Relaxed crystal structures

Bi2TeS5 (Cmcm), relaxed in r2SCAN+rVV10:
{"group": "Cmcm", "cell": {"a": 5.502, "b": 13.951, "c": 12.69}, "sites": [["Bi", "8f", 0, 0.1678, 0.0675], ["Te", "4c", 0, 0.8341, 0.25], ["S", "4c", 0, 0.2904, 0.25], ["S", "8f", 0, 0.0522, 0.6133], ["S", "8f", 0, 0.3144, 0.5579]]}

Sb2TeSe5 (Cmcm), relaxed in r2SCAN+rVV10:
{"group": "Cmcm", "cell": {"a": 5.686, "b": 13.474, "c": 13.245}, "sites": [["Sb", "8f", 0, 0.1731, 0.0563], ["Te", "4c", 0, 0.8168, 0.25], ["Se", "4c", 0, 0.2825, 0.25], ["Se", "8f", 0, 0.0516, 0.6132], ["Se", "8f", 0, 0.3344, 0.5567]]}

Bi2TeSe5 (Cmcm), relaxed in r2SCAN+rVV10:
{"group": "Cmcm", "cell": {"a": 5.791, "b": 13.908, "c": 13.253}, "sites": [["Bi", "8f", 0, 0.1761, 0.0657], ["Te", "4c", 0, 0.8304, 0.25], ["Se", "4c", 0, 0.2963, 0.25], ["Se", "8f", 0, 0.0481, 0.6104], ["Se", "8f", 0, 0.3305, 0.562]]}

Sb2TeS5 (Cmcm), relaxed in r2SCAN+rVV10:
{"group": "Cmcm", "cell": {"a": 5.377, "b": 14.377, "c": 12.364}, "sites": [["Sb", "8f", 0, 0.1677, 0.0647], ["Te", "4c", 0, 0.8305, 0.25], ["S", "4c", 0, 0.289, 0.25], ["S", "8f", 0, 0.0589, 0.609], ["S", "8f", 0, 0.3083, 0.5488]]}

Bi2SeS5 (Cmcm), relaxed in r2SCAN+rVV10:
{"group": "Cmcm", "cell": {"a": 5.518, "b": 13.939, "c": 12.373}, "sites": [["Bi", "8f", 0, 0.1806, 0.0775], ["Se", "4c", 0, 0.8569, 0.25], ["S", "4c", 0, 0.3028, 0.25], ["S", "8f", 0, 0.0496, 0.6142], ["S", "8f", 0, 0.3193, 0.5583]]}

Sb2TeS5 (P21/m), relaxed in r2SCAN+rVV10:
{"group": "P2_1/m", "cell": {"a": 5.489, "b": 12.587, "c": 6.509, "beta": 92.13}, "sites": [["Sb", "4f", 0.3104, 0.0579, 0.7848], ["Te", "2e", 0.7066, 0.25, 0.1668], ["S", "2e", 0.2929, 0.25, 0.0593], ["S", "4f", 0.2835, 0.6153, 0.5695], ["S", "4f", 0.2463, 0.542, 0.1077]]}

Bi2TeS5 (P21/m), relaxed in r2SCAN+rVV10:
{"group": "P2_1/m", "cell": {"a": 5.435, "b": 12.742, "c": 6.519, "beta": 91.21}, "sites": [["Bi", "4f", 0.2817, 0.0623, 0.7807], ["Te", "2e", 0.7073, 0.25, 0.1686], ["S", "2e", 0.2843, 0.25, 0.0625], ["S", "4f", 0.2883, 0.6196, 0.5631], ["S", "4f", 0.2442, 0.5483, 0.1096]]}

Sb2TeS5 (Pmmn), relaxed in r2SCAN+rVV10:
{"group": "Pmmn", "origin": 2, "cell": {"a": 5.269, "b": 12.377, "c": 6.503}, "sites": [["Sb", "4e", 0.25, 0.0652, 0.7955], ["Te", "2b", 0.25, 0.75, 0.8334], ["S", "2a", 0.25, 0.25, 0.0748], ["S", "4e", 0.25, 0.6134, 0.5755], ["S", "4e", 0.25, 0.5429, 0.115]]}

Bi2TeS5 (Pmmn), relaxed in r2SCAN+rVV10:
{"group": "Pmmn", "origin": 2, "cell": {"a": 5.325, "b": 12.651, "c": 6.458}, "sites": [["Bi", "4e", 0.25, 0.0683, 0.7827], ["Te", "2b", 0.25, 0.75, 0.8326], ["S", "2a", 0.25, 0.25, 0.0695], ["S", "4e", 0.25, 0.6193, 0.565], ["S", "4e", 0.25, 0.5466, 0.1122]]}
